Relaxed point defects in LiAlGe2N4 (Pc)

Each is one defect in a periodic cell, named by the atoms that it adds and removes. Nearby atoms may have rearranged, and its site needn't be the most stable one. Unless it was free, the lattice is the bulk crystal's, which may come from another functional.

One N vacancy (Al8Ge16Li8N31, charge -3), loosely relaxed in HSE06:
63
Lattice="-5.0605 5.3916 6.3007 5.0605 5.3916 -6.3007 -5.0647 5.3916 -6.3007" pbc="T T T"
N -2.018 11.756 -9.552
N 0.43 9.8 -9.483
Li -2.501 9.875 -9.478
N 0.598 7.228 -7.982
Al -2.426 12.612 -7.961
Al -2.584 7.197 -7.857
Al 2.474 7.192 -7.888
Ge -0.046 8.984 -7.923
N -1.918 8.938 -7.756
N 2.99 6.249 -6.353
N -2.135 6.291 -6.265
Li -0.047 6.288 -6.316
N -4.441 9.677 -6.293
N 0.63 9.704 -6.322
Ge -2.578 9.862 -6.295
N -2.094 11.651 -6.295
N -4.454 15.143 -6.293
Li -5.069 6.296 -6.185
Ge 2.485 7.148 -4.762
N -1.917 8.95 -4.824
Ge -2.597 12.595 -4.76
Ge -2.588 7.202 -4.666
N 0.609 7.254 -4.68
Al -0.045 8.983 -4.736
N -4.455 12.616 -4.677
Al -5.127 14.373 -4.728
Al -5.104 8.945 -4.649
N -4.422 7.226 -4.414
Li -2.576 4.528 -3.152
Ge 0.058 6.338 -3.17
N -1.786 6.454 -3.178
Li -7.576 9.893 -3.163
N 0.45 9.935 -3.167
N -4.622 9.984 -3.177
Ge -5.113 11.727 -3.176
N -6.985 11.879 -3.166
N -1.912 11.86 -3.181
N 0.454 4.506 -3.13
Li -2.571 9.878 -3.144
Ge -4.955 6.344 -2.681
N 0.603 1.843 -1.685
N 0.69 7.265 -1.689
Ge -0.05 3.589 -1.581
Al -2.642 7.18 -1.634
Ge -5.027 8.812 -1.616
Ge -0.006 8.986 -1.578
N -1.912 3.55 -1.485
N -1.863 8.942 -1.49
N -7.024 9.042 -1.489
Li -5.059 6.299 -0.146
Ge -2.572 4.461 -0.009
N -2.059 6.242 0.014
Li 0.022 6.284 -0.034
N -4.452 9.804 0.031
Ge -2.599 9.848 -0.035
Ge -7.649 9.876 -0.009
N -1.912 3.518 1.445
N -1.932 8.913 1.431
Ge -2.584 7.19 1.539
N -6.975 8.935 1.464
N -4.452 7.227 1.645
Al -5.095 9.007 1.567
Ge -5.113 6.323 3.131
